Relaxed crystal structures

SrCuO2 (Cmcm), relaxed in r2SCAN+U:
{"group": "Cmcm", "cell": {"a": 3.577, "b": 16.307, "c": 3.913}, "sites": [["Sr", "4c", 0, 0.3315, 0.25], ["Cu", "4c", 0, 0.0614, 0.25], ["O", "4c", 0, 0.1792, 0.25], ["O", "4c", 0, 0.9443, 0.25]]}

SrCu2O3 (Cmmm), relaxed in r2SCAN+U:
{"group": "Cmmm", "cell": {"a": 3.927, "b": 11.578, "c": 3.49}, "sites": [["Sr", "2c", 0.5, 0, 0.5], ["Cu", "4i", 0, 0.1657, 0], ["O", "2a", 0, 0, 0], ["O", "4i", 0, 0.33, 0]]}

YCuO3 (Pnma), relaxed in r2SCAN+U:
{"group": "Pbnm", "cell": {"a": 5.2, "b": 6.255, "c": 6.953}, "sites": [["Y", "4c", 0.9758, 0.105, 0.25], ["Cu", "4b", 0.5, 0, 0], ["O", "4c", 0.1215, 0.4536, 0.25], ["O", "8d", 0.7068, 0.3468, 0.05]]}

SmCuO3 (Pnma), relaxed in r2SCAN+U:
{"group": "Pbnm", "cell": {"a": 5.272, "b": 6.366, "c": 7.073}, "sites": [["Sm", "4c", 0.9736, 0.1052, 0.25], ["Cu", "4b", 0.5, 0, 0], ["O", "4c", 0.1113, 0.4635, 0.25], ["O", "8d", 0.7129, 0.3452, 0.0471]]}

YCu2O4 (C2/c), relaxed in r2SCAN+U:
{"group": "I2/a", "cell": {"a": 5.602, "b": 9.565, "c": 5.688, "beta": 92.5}, "sites": [["Y", "4e", 0.25, 0.6248, 0], ["Cu", "4a", 0, 0, 0], ["Cu", "4d", 0.25, 0.25, 0.25], ["O", "8f", 0.9567, 0.1794, 0.1556], ["O", "8f", 0.1134, 0.0746, 0.7102]]}

CaCu2O4 (I41/a), relaxed in r2SCAN+U:
{"group": "I4_1/a", "origin": 2, "cell": {"a": 5.705, "c": 9.404}, "sites": [["Ca", "4b", 0, 0.25, 0.625], ["Cu", "8c", 0, 0, 0], ["O", "16f", 0.142, 0.9742, 0.1748]]}

BaCuO2 (Cmcm), relaxed in r2SCAN+U:
{"group": "Cmcm", "cell": {"a": 3.946, "b": 16.634, "c": 4.019}, "sites": [["Ba", "4c", 0, 0.3352, 0.25], ["Cu", "4c", 0, 0.0607, 0.25], ["O", "4c", 0, 0.1754, 0.25], ["O", "4c", 0, 0.9472, 0.25]]}

Ba4Cu3O7 (Cmmm), relaxed in r2SCAN+U:
{"group": "Cmmm", "cell": {"a": 4.059, "b": 29.781, "c": 3.867}, "sites": [["Ba", "4j", 0, 0.4367, 0.5], ["Ba", "4i", 0, 0.157, 0], ["Cu", "2a", 0, 0, 0], ["Cu", "4j", 0, 0.2835, 0.5], ["O", "2b", 0.5, 0, 0], ["O", "4i", 0, 0.0655, 0], ["O", "4j", 0, 0.3474, 0.5], ["O", "4j", 0, 0.2203, 0.5]]}

RaBa2Cu2O5 (Cmcm), relaxed in r2SCAN+U:
{"group": "Cmcm", "cell": {"a": 4.104, "b": 43.072, "c": 3.922}, "sites": [["Ra", "4c", 0, 0.4349, 0.25], ["Ba", "4c", 0, 0.131, 0.25], ["Ba", "4c", 0, 0.2185, 0.25], ["Cu", "4c", 0, 0.0239, 0.25], ["Cu", "4c", 0, 0.3254, 0.25], ["O", "4c", 0, 0.9797, 0.25], ["O", "4c", 0, 0.0688, 0.25], ["O", "4c", 0, 0.3704, 0.25], ["O", "4c", 0, 0.8253, 0.25], ["O", "4c", 0, 0.2804, 0.25]]}
